Relaxed point defects in CdZnS2 (I-42d)

Each is one defect in a periodic cell, named by the atoms that it adds and removes. Nearby atoms may have rearranged, and its site needn't be the most stable one. Unless it was free, the lattice is the bulk crystal's, which may come from another functional.

One S vacancy (Cd12S23Zn12, charge +2), relaxed in r2SCAN+rVV10:
47
Lattice="2.8189 -8.4567 -5.53 2.8189 8.4567 -5.53 8.4567 -2.8189 5.53" pbc="T T T"
Cd 5.64 -2.845 -8.362
Cd 5.325 3.114 -7.975
Zn 8.737 -0.349 -7.941
S 4.198 -4.393 -6.924
S 7.007 -1.294 -6.887
S 4.239 1.191 -6.92
Zn 5.937 -5.305 -5.857
Cd 8.463 -2.861 -5.459
Cd 2.842 -2.75 -5.549
Zn 5.666 0.021 -5.5
Zn 11.269 0.001 -5.502
Cd 8.452 2.818 -5.493
Zn 5.628 5.624 -5.494
S 4.408 -1.387 -4.161
S 10.032 -1.395 -4.152
S 4.405 4.191 -4.167
S 6.843 -4.272 -4.088
S 12.468 -4.249 -4.115
S 6.897 1.405 -4.139
Cd 8.513 -5.665 -2.782
Zn 5.621 -2.767 -2.782
Zn 11.232 -2.801 -2.772
Cd 2.812 0.011 -2.807
Zn 5.67 2.809 -2.782
Cd 8.467 0.005 -2.737
S 9.841 -9.652 -1.408
S 7.064 -7.191 -1.369
S 4.264 -4.023 -1.362
S 9.851 -4.047 -1.4
S 1.452 -1.609 -1.411
S 7.047 -1.591 -1.396
S 4.248 1.554 -1.407
S 9.896 1.597 -1.389
S 7.046 4.065 -1.385
Cd 10.944 5.343 -0.338
Zn 8.448 -2.821 -0.023
Cd 5.696 0.01 -0.01
Cd 11.244 -0.031 0.007
Zn 8.444 2.794 -0.022
S 9.703 -7.002 1.325
S 4.027 -1.344 1.342
S 7.21 -4.204 1.371
S 9.679 -1.427 1.37
S 7.245 1.395 1.373
Zn 8.435 -5.629 2.714
Cd 5.601 -2.812 2.708
Zn 8.478 -0.022 2.73

One S vacancy (Cd12S23Zn12, charge -2), relaxed in r2SCAN+rVV10:
47
Lattice="2.8189 -8.4567 -5.53 2.8189 8.4567 -5.53 8.4567 -2.8189 5.53" pbc="T T T"
Cd 5.729 0.355 -10.607
Cd 5.613 -2.87 -8.144
S 7.077 -1.078 -7.1
S 4.188 1.244 -6.879
S 4.334 -4.588 -6.738
Cd 8.412 -2.651 -5.659
Zn 5.652 -0.036 -5.602
Cd 2.857 -2.936 -5.511
Zn 5.861 -6.076 -5.056
S 6.945 -4.126 -4.191
S 4.388 -1.404 -4.156
S 10.069 -1.429 -4.151
S 6.884 1.397 -4.174
S 4.377 4.246 -4.158
S 12.509 -4.308 -4.101
Zn 5.821 -7.86 -3.393
Cd 2.906 -6.11 -3.216
Zn 5.586 -2.874 -2.78
Cd 8.467 -0.02 -2.79
Zn 5.642 2.826 -2.811
Cd 8.431 -5.603 -2.748
Zn 11.299 -2.871 -2.742
Cd 2.782 -0.023 -2.734
S 4.082 -4.206 -1.586
S 9.833 -9.694 -1.377
S 7.035 -7.219 -1.38
S 7.047 -1.63 -1.407
S 4.27 1.567 -1.436
S 9.826 1.6 -1.381
S 7.021 4.073 -1.384
S 9.891 -4.094 -1.328
S 1.286 -1.43 -1.244
Cd 5.578 -5.608 -0.086
Zn 2.773 -2.866 -0.14
Zn 8.485 -8.395 0.027
Zn 8.456 -2.839 0.012
Cd 5.634 -0.037 -0.015
Cd 11.257 0.008 0.006
Zn 8.42 2.831 0.031
S 3.993 -1.462 1.288
S 7.152 -4.22 1.363
S 9.662 -1.399 1.401
S 7.195 1.389 1.408
S 9.681 -7.009 1.489
Zn 8.439 -5.542 2.825
Cd 5.592 -2.76 2.759
Zn 8.467 0.026 2.858

One S vacancy (Cd12S23Zn12, charge -1, atomic moments summing to 0.6 μB), relaxed in r2SCAN+rVV10:
47
Lattice="2.8189 -8.4567 -5.53 2.8189 8.4567 -5.53 8.4567 -2.8189 5.53" pbc="T T T"
Cd 5.619 -2.867 -8.186
S 7.085 -1.081 -7.087
S 4.259 1.273 -6.961
S 4.309 -4.557 -6.755
Cd 8.396 -2.713 -5.629
Zn 5.648 0.002 -5.594
Cd 2.842 2.815 -5.557
Cd 2.837 -2.887 -5.514
Cd 2.952 -8.144 -5.159
Zn 5.634 -5.964 -5.168
S 6.888 -4.204 -4.18
S 4.409 -1.4 -4.169
S 10.038 -1.418 -4.177
S 12.546 -4.262 -4.122
S 6.855 1.412 -4.144
S 4.387 4.234 -4.141
Zn 5.574 -8.05 -3.161
Cd 3.033 -6.048 -3.203
Cd 8.465 -5.604 -2.76
Zn 5.593 -2.87 -2.771
Zn 11.306 -2.83 -2.774
Cd 8.454 -0.013 -2.784
Cd 2.807 -0.035 -2.736
Zn 5.604 2.815 -2.744
S 4.093 -4.181 -1.552
S 9.86 -9.704 -1.364
S 7.011 -7.198 -1.428
S 9.904 -4.06 -1.358
S 7.042 -1.626 -1.401
S 9.852 1.585 -1.392
S 7.026 4.067 -1.373
S 1.308 -1.466 -1.267
S 4.216 1.553 -1.337
Cd 5.577 -5.607 -0.051
Zn 2.787 -2.844 -0.09
Zn 8.461 -8.405 -0.014
Zn 8.461 -2.832 0.009
Cd 5.669 -0.029 0.015
Zn 8.466 2.835 0.01
S 3.981 -1.39 1.33
S 7.173 -4.222 1.371
S 9.705 -1.407 1.384
S 7.242 1.403 1.408
S 9.715 -7.064 1.45
Zn 8.46 -5.587 2.796
Cd 5.593 -2.768 2.764
Zn 8.484 -0.005 2.827

One Cd vacancy (Cd11S24Zn12, charge -2), relaxed in r2SCAN+rVV10:
47
Lattice="2.8189 -8.4567 -5.53 2.8189 8.4567 -5.53 8.4567 -2.8189 5.53" pbc="T T T"
Cd 5.577 -2.727 -8.403
S 4.27 -4.384 -6.943
S 7.052 -1.224 -6.935
S 4.23 1.234 -6.924
Cd 8.471 -2.811 -5.563
Zn 5.59 -5.697 -5.494
Cd 2.832 -2.848 -5.527
Zn 5.636 -0.005 -5.541
Cd 2.823 2.817 -5.528
S 4.339 -7.173 -4.298
S 12.584 -4.107 -4.274
S 6.882 -4.224 -4.167
S 10.035 -1.407 -4.155
S 6.88 1.41 -4.15
S 4.379 -1.388 -4.128
S 4.403 4.227 -4.147
Zn 5.603 -8.401 -2.857
Cd 2.885 -5.747 -2.895
Cd 8.457 -5.65 -2.765
Zn 11.331 -2.879 -2.833
Zn 5.623 -2.835 -2.773
Cd 8.469 -0.004 -2.763
Zn 5.635 2.824 -2.762
Cd 2.711 -0.058 -2.656
S 7.044 -7.241 -1.388
S 4.201 -4.083 -1.413
S 9.876 -4.053 -1.387
S 7.041 -1.591 -1.381
S 4.228 1.576 -1.395
S 9.859 1.583 -1.383
S 7.07 4.04 -1.391
S 9.985 -9.764 -1.252
S 1.303 -1.525 -1.252
Zn 8.521 -8.504 -0.056
Zn 2.773 -2.782 -0.058
Cd 5.649 -5.624 -0.011
Zn 8.465 -2.826 0.014
Cd 5.609 -0.01 0.025
Zn 8.512 2.871 0.067
S 9.689 -7.052 1.394
S 7.226 -4.238 1.39
S 4.079 -1.462 1.408
S 9.688 -1.398 1.394
S 7.225 1.398 1.378
Zn 8.534 -5.601 2.83
Zn 8.39 -0.041 2.843
Cd 5.742 -2.757 2.869

One Cd vacancy (Cd11S24Zn12, charge -1, atomic moments summing to 0.7 μB), relaxed in r2SCAN+rVV10:
47
Lattice="2.8189 -8.4567 -5.53 2.8189 8.4567 -5.53 8.4567 -2.8189 5.53" pbc="T T T"
Cd 5.581 -2.713 -8.409
S 4.288 -4.368 -6.935
S 7.048 -1.222 -6.935
S 4.231 1.227 -6.927
Cd 8.457 -2.815 -5.559
Zn 5.597 -5.697 -5.487
Cd 2.831 -2.842 -5.529
Zn 5.632 -0.007 -5.535
Cd 2.829 2.816 -5.537
S 4.326 -7.183 -4.32
S 12.593 -4.09 -4.302
S 6.874 -4.225 -4.157
S 10.033 -1.412 -4.153
S 4.379 -1.394 -4.126
S 6.875 1.408 -4.148
S 4.4 4.229 -4.142
Cd 2.886 -5.758 -2.884
Zn 5.587 -8.401 -2.85
Cd 8.459 -5.641 -2.765
Zn 11.335 -2.882 -2.831
Zn 5.62 -2.833 -2.765
Cd 8.46 -0.007 -2.757
Zn 5.629 2.816 -2.758
Cd 2.73 -0.045 -2.674
S 7.049 -7.246 -1.394
S 4.193 -4.086 -1.41
S 9.882 -4.051 -1.39
S 7.038 -1.594 -1.377
S 4.227 1.575 -1.387
S 9.856 1.582 -1.382
S 7.059 4.035 -1.383
S 9.942 -9.717 -1.307
S 1.332 -1.543 -1.271
Zn 8.499 -8.49 -0.014
Cd 5.64 -5.634 -0.005
Zn 2.787 -2.798 -0.025
Zn 8.466 -2.825 0.008
Cd 5.619 -0.005 0.022
Zn 8.513 2.868 0.068
S 9.697 -7.051 1.404
S 7.23 -4.246 1.385
S 4.074 -1.448 1.413
S 9.696 -1.401 1.389
S 7.234 1.397 1.391
Zn 8.515 -5.607 2.831
Zn 8.453 -0.017 2.833
Cd 5.72 -2.798 2.851

One interstitial S atom (Cd12S25Zn12, charge -2), relaxed in r2SCAN+rVV10:
49
Lattice="2.8189 -8.4567 -5.53 2.8189 8.4567 -5.53 8.4567 -2.8189 5.53" pbc="T T T"
Zn 8.467 -0.071 -8.262
Cd 5.671 -2.817 -8.207
S 4.221 1.291 -6.913
S 7.056 -1.259 -6.849
S 4.204 -4.441 -6.536
Cd 8.521 -2.902 -5.571
Zn 5.58 -0.001 -5.558
Cd 2.849 2.847 -5.535
Cd 8.349 2.794 -5.499
Zn 5.704 -5.653 -5.398
S 12.559 -3.9 -4.153
S 10.004 -1.387 -4.222
S 6.802 1.362 -4.166
S 4.46 -7.095 -4.081
S 6.935 -4.185 -4.104
S 4.4 -1.37 -4.116
S 4.685 4.231 -4.1
Cd 8.395 -0.053 -2.858
Cd 2.824 -5.636 -2.824
Zn 5.656 -2.798 -2.8
Zn 11.245 -2.707 -2.79
Cd 8.371 -5.67 -2.681
Cd 2.778 -0.032 -2.717
Zn 5.745 2.824 -2.702
Cd 8.494 5.626 -2.729
S 9.805 1.579 -1.698
S 9.903 -9.608 -1.476
S 4.248 -4.05 -1.455
S 9.871 -4.052 -1.45
S 1.386 -1.643 -1.355
S 7.021 -1.579 -1.393
S 4.175 1.633 -1.426
S 6.976 -7.254 -1.308
S 7.181 3.992 -1.312
Zn 8.415 -2.897 -0.066
Cd 5.52 -0.007 -0.066
Cd 0.047 0.116 -0.077
Zn 8.493 -8.469 -0.031
Cd 11.248 -5.551 0.04
Zn 2.882 -2.837 -0.007
Zn 8.618 2.745 0.121
S 7.145 -4.248 1.304
S 9.691 -7.04 1.355
S 9.637 -1.678 1.369
S 4.077 -1.434 1.405
S 6.903 1.414 1.352
S 9.942 1.435 1.425
Zn 8.433 -5.616 2.678
Zn 8.561 0.109 2.663

One interstitial S atom (Cd12S25Zn12, charge -1, atomic moments summing to 0.7 μB), loosely relaxed in r2SCAN+rVV10:
49
Lattice="2.8189 -8.4567 -5.53 2.8189 8.4567 -5.53 8.4567 -2.8189 5.53" pbc="T T T"
Cd 5.759 -2.701 -8.309
S 7.103 -1.214 -6.867
S 4.267 1.256 -6.899
S 4.178 -4.408 -6.759
Zn 5.671 -5.628 -5.53
Cd 8.531 -2.848 -5.542
Zn 5.636 -0.011 -5.523
Cd 8.356 2.783 -5.495
Cd 2.948 2.736 -5.414
S 6.879 -4.177 -4.187
S 4.387 -1.405 -4.162
S 10.004 -1.346 -4.166
S 4.458 -7.039 -4.139
S 12.549 -3.9 -4.142
S 6.857 1.344 -4.104
S 4.698 4.229 -4.092
Zn 5.666 -8.464 -2.771
Cd 2.828 -5.639 -2.806
Zn 5.634 -2.811 -2.816
Zn 11.237 -2.696 -2.757
Cd 2.778 -0.069 -2.75
Cd 8.323 -5.633 -2.74
Cd 8.434 -0.033 -2.716
Zn 5.763 2.815 -2.686
Cd 8.475 5.622 -2.743
S 9.863 -9.622 -1.458
S 9.836 -4.059 -1.472
S 4.166 1.613 -1.472
S 9.886 1.557 -1.471
S 4.256 -4.062 -1.442
S 7.005 -1.621 -1.382
S 6.994 -7.225 -1.33
S 1.4 -1.632 -1.334
S 7.165 4.018 -1.296
Cd 5.502 -0.021 -0.1
Cd 0.047 0.125 -0.085
Zn 8.47 -8.448 -0.019
Cd 11.228 -5.57 -0.021
Zn 8.382 -2.953 -0.047
Zn 2.901 -2.835 -0.012
Zn 8.534 2.824 0.194
S 6.892 1.416 1.327
S 9.705 -7.038 1.362
S 7.153 -4.308 1.374
S 9.615 -1.687 1.353
S 4.073 -1.422 1.4
S 9.946 1.419 1.457
Zn 8.422 0.023 2.583
Zn 8.467 -5.651 2.753

One interstitial Cd atom (Cd13S24Zn12, charge +1, atomic moments summing to 0.6 μB), relaxed in r2SCAN+rVV10:
49
Lattice="2.8189 -8.4567 -5.53 2.8189 8.4567 -5.53 8.4567 -2.8189 5.53" pbc="T T T"
Cd 5.666 -2.797 -8.269
Zn 8.452 0.01 -8.266
S 4.277 -4.378 -6.887
S 7.06 -1.22 -6.89
S 4.251 1.233 -6.916
Cd 2.853 -8.449 -5.506
Zn 5.645 -5.649 -5.523
Cd 8.465 -2.813 -5.537
Zn 5.65 0.003 -5.536
Cd 2.982 2.852 -5.516
S 6.881 -4.227 -4.18
S 4.407 -1.416 -4.19
S 10.071 -1.421 -4.176
S 6.849 1.448 -4.166
S 4.432 -7.046 -4.139
S 12.552 -4.185 -4.092
S 4.446 4.262 -4.094
Zn 5.528 -2.925 -2.856
Cd 8.463 0.01 -2.948
Cd 2.819 -5.655 -2.791
Zn 11.281 -2.782 -2.75
Cd 2.984 -0.054 -2.661
Zn 5.687 2.845 -2.738
Cd 8.349 -5.54 -2.644
S 4.186 -4.083 -1.383
S 9.879 -4.008 -1.374
S 6.921 -1.701 -1.43
S 4.285 1.632 -1.355
S 10.013 1.737 -1.435
S 7.081 4.069 -1.362
S 9.878 -9.7 -1.349
S 7.04 -7.23 -1.346
S 1.472 -1.545 -1.349
Cd 8.479 0.021 -0.155
Zn 8.476 -8.443 0.001
Cd 5.633 -5.618 -0.003
Cd 11.277 -5.625 -0.03
Zn 8.447 -2.88 0.016
Zn 2.838 -2.82 0.012
Zn 8.521 2.952 0.022
Cd 5.525 -0.004 0.062
S 9.728 -7.037 1.356
S 7.217 -4.223 1.386
S 4.043 -1.432 1.445
S 9.771 -1.464 1.52
S 7.192 1.512 1.515
Zn 8.615 -5.524 2.685
Cd 5.669 -2.814 2.79
Zn 8.478 0.018 2.908

One interstitial Zn atom (Cd12S24Zn13, charge +2), relaxed in r2SCAN+rVV10:
49
Lattice="2.8189 -8.4567 -5.53 2.8189 8.4567 -5.53 8.4567 -2.8189 5.53" pbc="T T T"
Cd 5.664 -2.801 -8.261
Zn 8.449 0.004 -8.263
S 4.282 1.224 -6.952
S 4.253 -4.359 -6.875
S 7.061 -1.223 -6.886
Cd 8.479 -2.816 -5.559
Cd 2.844 -8.424 -5.473
Zn 5.635 -5.589 -5.488
Cd 2.829 -2.819 -5.472
Zn 5.651 0.007 -5.543
Cd 3.059 2.813 -5.51
S 10.094 -1.448 -4.184
S 6.85 1.462 -4.184
S 4.449 -7.033 -4.133
S 6.912 -4.185 -4.131
S 12.554 -4.21 -4.108
S 4.407 -1.361 -4.138
S 4.446 4.281 -4.106
Cd 8.474 0.004 -3.045
Cd 2.892 -5.619 -2.753
Zn 5.609 -2.81 -2.818
Zn 11.297 -2.813 -2.756
Zn 5.669 2.842 -2.759
Cd 8.395 -5.581 -2.679
Cd 2.865 -0.04 -2.672
S 9.88 -9.704 -1.359
S 7.075 -7.239 -1.373
S 9.905 -4.065 -1.376
S 4.275 -3.999 -1.375
S 1.385 -1.583 -1.356
S 4.197 1.663 -1.403
S 7.072 4.06 -1.389
S 7.109 -1.491 -1.317
S 9.83 1.5 -1.327
Zn 8.461 0.021 -0.085
Zn 8.49 -8.451 0.002
Cd 5.651 -5.636 -0.036
Zn 8.474 -2.954 0.027
Zn 2.835 -2.809 -0.004
Cd 5.427 0.053 0.038
Zn 8.491 2.969 0.015
S 9.711 -7.069 1.415
S 7.205 -4.262 1.412
S 4.033 -1.428 1.429
S 9.698 -1.366 1.372
S 7.241 1.4 1.375
Zn 8.539 -5.61 2.718
Cd 5.656 -2.802 2.778
Zn 8.477 0.018 2.918

S in place of one Cd atom (Cd11S25Zn12, charge +2), loosely relaxed in r2SCAN+rVV10:
48
Lattice="2.8189 -8.4567 -5.53 2.8189 8.4567 -5.53 8.4567 -2.8189 5.53" pbc="T T T"
Cd 5.734 -2.844 -8.276
Cd 5.497 2.848 -8.304
Zn 8.51 -0.202 -8.205
S 4.192 -4.351 -6.97
S 4.252 1.231 -6.88
S 7.024 -1.26 -6.84
Zn 5.67 -5.545 -5.716
Cd 8.414 -2.89 -5.454
Zn 5.63 0.005 -5.459
Cd 2.811 2.788 -5.474
Cd 8.428 2.847 -5.494
Zn 5.731 5.552 -5.452
S 2.867 8.383 -5.531
S 4.12 -7.38 -4.35
S 12.759 -4.048 -4.274
S 10.021 -1.393 -4.192
S 6.758 -4.302 -4.128
S 4.358 -1.397 -4.114
S 6.884 1.408 -4.117
S 4.424 4.189 -4.132
Cd 8.45 -5.644 -2.797
Zn 5.601 -2.806 -2.754
Zn 11.232 2.843 -2.761
Zn 11.256 -2.665 -2.747
Cd 2.803 0.021 -2.736
Cd 8.451 -0.021 -2.75
Zn 5.664 2.8 -2.735
S 6.951 -7.171 -1.452
S 9.897 -4.039 -1.477
S 9.787 -9.535 -1.377
S 4.188 -4.102 -1.439
S 7.042 -1.609 -1.384
S 4.246 1.558 -1.357
S 9.912 1.554 -1.383
S 7.054 4.1 -1.385
S 1.44 -1.616 -1.239
Zn 8.482 2.823 -0.138
Zn 8.36 -8.352 -0.017
Cd 11.27 -5.581 -0.019
Zn 8.483 -2.832 -0.039
Cd 5.731 0.028 0.027
S 9.662 -6.971 1.355
S 7.233 -4.205 1.378
S 4.111 -1.405 1.368
S 9.67 -1.434 1.403
S 7.308 1.514 1.359
Zn 8.439 0.01 2.73
Cd 5.698 -2.784 2.801

S in place of one Zn atom (Cd12S25Zn11, charge +4), loosely relaxed in r2SCAN+rVV10:
48
Lattice="2.8189 -8.4567 -5.53 2.8189 8.4567 -5.53 8.4567 -2.8189 5.53" pbc="T T T"
Cd 5.536 -2.872 -8.323
S 4.255 -4.445 -6.89
S 6.928 -1.132 -6.729
S 4.419 1.066 -6.729
Zn 5.631 -5.695 -5.51
S 5.641 0.004 -5.527
Cd 8.586 -2.948 -5.389
S 4.538 -1.279 -4.314
S 6.743 1.238 -4.322
S 4.356 -7.085 -4.154
S 6.872 -4.263 -4.151
S 12.553 -4.26 -4.226
S 4.403 4.282 -4.165
S 10.125 -1.419 -4.129
Cd 2.953 -5.529 -2.851
Zn 11.156 -3.069 -2.911
Zn 5.704 -8.303 -2.798
Cd 8.458 -5.696 -2.755
Zn 5.819 -2.906 -2.671
Cd 8.534 -0.132 -2.702
Cd 2.748 0.102 -2.736
Zn 5.421 2.957 -2.625
S 1.448 -1.595 -1.462
S 9.828 1.606 -1.479
S 9.888 -9.69 -1.407
S 4.217 -3.963 -1.387
S 9.829 -4.049 -1.366
S 7.048 4.029 -1.442
S 7.056 -7.249 -1.312
S 7.015 -1.53 -1.338
S 4.233 1.53 -1.347
Cd 11.171 -5.743 -0.129
Cd 5.74 -5.509 -0.141
Zn 8.543 -8.481 -0.01
Zn 8.415 -2.809 0.008
Zn 2.812 -2.723 0.001
Zn 8.421 2.779 -0.034
Cd 5.608 -0.011 0.132
Cd 11.118 0.195 0.127
S 9.685 -1.405 1.337
S 9.702 -7.065 1.421
S 7.196 -4.214 1.385
S 7.239 1.411 1.395
S 3.978 -1.409 1.482
Zn 8.456 -5.612 2.722
Cd 5.648 -2.792 2.77
Zn 8.462 -0.009 2.757
Cd 8.476 -2.837 5.433

S in place of one Zn atom (Cd12S25Zn11, charge +3, atomic moments summing to 0.7 μB), relaxed in r2SCAN+rVV10:
48
Lattice="2.8189 -8.4567 -5.53 2.8189 8.4567 -5.53 8.4567 -2.8189 5.53" pbc="T T T"
Cd 5.587 -2.884 -8.342
S 7.248 -1.417 -7.108
S 4.228 -4.406 -6.893
S 4.35 1.125 -6.667
Zn 5.615 -5.617 -5.486
Cd 8.585 -2.913 -5.54
S 5.576 0.054 -5.399
S 4.404 -7.076 -4.15
S 12.538 -4.266 -4.202
S 6.892 -4.19 -4.17
S 4.416 -1.183 -4.167
S 6.71 1.358 -4.181
S 4.414 4.241 -4.207
S 10.103 -1.431 -4.137
Zn 11.14 -3.057 -2.904
Zn 5.731 -8.405 -2.818
Cd 2.925 -5.62 -2.801
Cd 8.428 -5.641 -2.753
Zn 5.779 -2.86 -2.71
Cd 8.512 -0.108 -2.739
Zn 5.472 2.903 -2.683
Cd 2.659 0.159 -2.638
S 9.856 1.558 -1.456
S 7.097 3.973 -1.465
S 9.866 -9.695 -1.388
S 4.221 -3.985 -1.423
S 1.405 -1.596 -1.409
S 7.023 -1.534 -1.352
S 7.061 -7.239 -1.341
S 9.833 -4.038 -1.337
S 4.202 1.595 -1.324
Cd 11.198 -5.703 -0.071
Cd 5.686 -5.563 -0.121
Zn 8.517 -8.465 0.004
Zn 2.825 -2.761 -0.018
Zn 8.4 -2.809 0.026
Zn 8.462 2.762 -0.033
Cd 5.642 0.048 0.064
Cd 11.164 0.088 0.098
S 9.728 -7.085 1.437
S 7.201 -4.264 1.375
S 4.072 -1.421 1.378
S 9.625 -1.379 1.374
S 7.219 1.452 1.407
Zn 8.468 -5.642 2.741
Cd 5.663 -2.814 2.754
Zn 8.411 0.029 2.784
Cd 8.457 -2.812 5.498

Cd in place of one S atom (Cd13S23Zn12, charge +4), relaxed in r2SCAN+rVV10:
48
Lattice="2.8189 -8.4567 -5.53 2.8189 8.4567 -5.53 8.4567 -2.8189 5.53" pbc="T T T"
Cd 5.622 -2.817 -8.319
Cd 5.31 3.097 -7.97
Zn 8.765 -0.353 -7.779
S 4.193 -4.404 -6.918
S 4.242 1.184 -6.903
S 7.003 -1.303 -6.848
Zn 5.972 -5.176 -5.858
Zn 5.675 0.041 -5.495
Cd 8.405 2.811 -5.478
Zn 5.614 5.515 -5.471
Cd 8.442 -2.815 -5.361
Zn 11.267 0.041 -5.443
S 4.453 -1.435 -4.199
S 12.43 -4.269 -4.059
S 10.055 -1.376 -4.119
S 6.885 1.392 -4.088
S 4.351 4.191 -4.131
S 6.846 -4.279 -4.038
Cd 2.816 0.003 -3.11
Zn 11.095 2.773 -2.914
Zn 5.791 2.947 -2.867
Zn 5.599 -2.789 -2.76
Cd 8.512 -5.646 -2.732
Zn 11.216 -2.793 -2.735
Cd 8.501 0.014 -2.717
Cd 8.485 5.594 -2.663
S 9.827 -9.597 -1.377
S 9.85 -4.039 -1.371
S 7.058 -1.611 -1.436
S 1.428 -1.524 -1.365
S 4.233 1.554 -1.39
S 9.891 1.633 -1.352
S 7.075 -7.156 -1.314
S 4.241 -4.025 -1.346
S 7.002 4.093 -1.311
Cd 10.776 5.353 -0.29
Cd 11.293 -5.579 -0.042
Zn 8.429 -2.83 -0.046
Cd 5.898 -0.006 0.001
Cd 11.242 -0.041 -0.023
Cd 2.674 0.194 -0.012
Zn 8.431 2.801 0.008
S 9.618 -1.39 1.333
S 9.707 -6.952 1.362
S 7.154 -4.161 1.364
S 4.039 -1.351 1.422
S 7.251 1.437 1.43
Zn 8.477 -0.01 2.746

Cd in place of one S atom (Cd13S23Zn12, charge -2), relaxed in r2SCAN+rVV10:
48
Lattice="2.8189 -8.4567 -5.53 2.8189 8.4567 -5.53 8.4567 -2.8189 5.53" pbc="T T T"
Cd 5.689 -2.727 -8.451
Cd 5.98 2.049 -8.437
Zn 7.977 0.556 -7.34
S 4.257 -4.329 -7.06
S 4.133 1.094 -6.821
S 6.991 -1.423 -6.706
Zn 5.744 -5.631 -5.84
Cd 8.598 -2.907 -5.447
Zn 5.527 -0.108 -5.435
Cd 2.798 -8.032 -5.278
Zn 11.52 -0.029 -5.31
Cd 5.342 -7.512 -4.31
S 6.988 1.357 -4.291
S 4.431 4.277 -4.294
S 12.451 -4.25 -4.237
S 6.873 -4.218 -4.208
S 4.282 -1.458 -4.065
S 10.143 -1.478 -4.082
Zn 5.781 2.876 -3.034
Cd 8.263 -5.801 -2.82
Zn 5.604 -2.881 -2.785
Cd 8.475 -0.06 -2.819
Zn 11.256 -2.999 -2.693
Cd 2.698 0.037 -2.728
S 4.389 1.646 -1.74
S 9.824 -9.606 -1.497
S 4.152 -4.157 -1.52
S 9.852 1.568 -1.46
S 7.09 4.085 -1.519
S 9.774 -4.224 -1.388
S 7.026 -1.608 -1.423
S 1.256 -1.466 -1.336
S 7.221 -7.219 -1.008
Zn 2.811 -2.783 -0.235
Zn 8.457 -2.844 -0.051
Cd 5.526 0.029 -0.124
Cd 11.282 0.017 -0.06
Zn 8.437 2.813 -0.092
Cd 11.242 -5.766 0.042
Cd 5.681 -5.44 -0.017
S 3.915 -1.374 1.239
S 9.657 -1.367 1.307
S 7.139 1.422 1.264
S 7.245 -4.157 1.439
S 9.928 -7.179 1.655
Cd 5.561 -2.652 2.666
Zn 8.424 0.066 2.674
Zn 8.541 -5.65 2.751

Cd in place of one S atom (Cd13S23Zn12, charge -4), loosely relaxed in r2SCAN+rVV10:
48
Lattice="2.8189 -8.4567 -5.53 2.8189 8.4567 -5.53 8.4567 -2.8189 5.53" pbc="T T T"
Cd 5.757 -2.409 -8.663
Zn 8.326 -0.113 -8.381
Cd 5.773 2.511 -8.289
S 4.135 -4.127 -7.455
S 7.064 -1.329 -6.784
S 4.14 1.154 -6.824
Zn 5.074 -5.963 -6.412
Cd 2.948 -3.098 -5.498
Cd 8.567 -2.87 -5.458
Zn 5.625 -0.051 -5.505
Zn 11.432 -0.111 -5.418
Cd 3.518 -8.171 -4.992
S 12.358 -4.064 -4.349
S 4.37 4.266 -4.273
S 4.439 -1.533 -4.173
S 6.961 1.387 -4.24
S 10.054 -1.399 -4.018
Cd 5.282 -6.252 -3.942
S 7.032 -4.085 -3.919
Zn 5.698 2.872 -2.98
Cd 2.709 -0.171 -2.937
Zn 11.308 2.758 -2.753
Zn 11.218 -2.95 -2.702
Cd 8.34 -0.08 -2.671
Cd 8.46 -5.683 -2.604
Zn 5.735 -2.734 -2.604
S 4.225 1.544 -1.867
S 7.027 4.021 -1.451
S 1.369 -1.59 -1.393
S 9.802 1.581 -1.378
S 10.027 -9.767 -1.295
S 4.257 -4.015 -1.348
S 7.18 -7.412 -1.244
S 9.906 -4.137 -1.205
S 6.89 -1.4 -1.145
Cd 5.705 -5.697 -0.176
Zn 2.863 -2.766 -0.057
Zn 8.352 -2.798 -0.075
Cd 11.193 -0.012 0.018
Zn 8.348 2.788 0.048
Cd 4.541 0.686 0.556
S 7.262 -4.325 1.341
S 6.979 1.378 1.256
S 9.579 -1.418 1.35
S 9.773 -7.139 1.511
S 4.101 -1.676 1.53
Zn 8.219 0.021 2.647
Cd 5.846 -2.878 2.855

Cd in place of one S atom (Cd13S23Zn12, charge +1, atomic moments summing to 0.5 μB), relaxed in r2SCAN+rVV10:
48
Lattice="2.8189 -8.4567 -5.53 2.8189 8.4567 -5.53 8.4567 -2.8189 5.53" pbc="T T T"
Cd 5.614 -2.796 -8.387
Cd 5.523 2.944 -8.116
Zn 8.723 -0.224 -7.949
S 4.198 -4.384 -6.949
S 7.019 -1.275 -6.895
S 4.223 1.195 -6.921
Zn 5.902 -5.298 -5.79
Cd 2.828 -2.772 -5.541
Cd 8.525 -2.802 -5.495
Zn 5.638 0.006 -5.514
Cd 8.43 2.818 -5.511
Zn 5.568 5.648 -5.538
S 12.427 -4.266 -4.172
S 4.387 4.204 -4.163
Cd 4.55 -7.076 -4.137
S 6.909 -4.175 -4.113
S 4.389 -1.385 -4.146
S 10.067 -1.382 -4.132
S 6.872 1.397 -4.147
Cd 8.484 -5.66 -2.78
Zn 5.612 -2.771 -2.764
Zn 11.25 -2.845 -2.779
Cd 2.754 -0.024 -2.768
Cd 8.449 -0.013 -2.756
Zn 5.642 2.808 -2.792
Zn 11.245 2.802 -2.8
S 9.784 -9.698 -1.468
S 9.842 -4.05 -1.39
S 1.365 -1.621 -1.414
S 7.036 -1.584 -1.378
S 4.213 1.563 -1.402
S 9.861 1.574 -1.403
S 7.022 4.057 -1.412
S 7.13 -7.183 -1.281
S 4.246 -4.006 -1.343
Zn 8.422 2.791 -0.05
Zn 8.536 -8.478 0.038
Zn 8.446 -2.821 -0.007
Cd 5.649 -0.001 0.008
Cd 11.25 -0.016 -0.01
Cd 11.162 5.618 -0.048
S 9.741 -7.031 1.374
S 7.211 -4.236 1.358
S 3.982 -1.358 1.357
S 9.679 -1.413 1.37
S 7.213 1.396 1.363
Cd 5.598 -2.845 2.687
Zn 8.426 -0.037 2.739
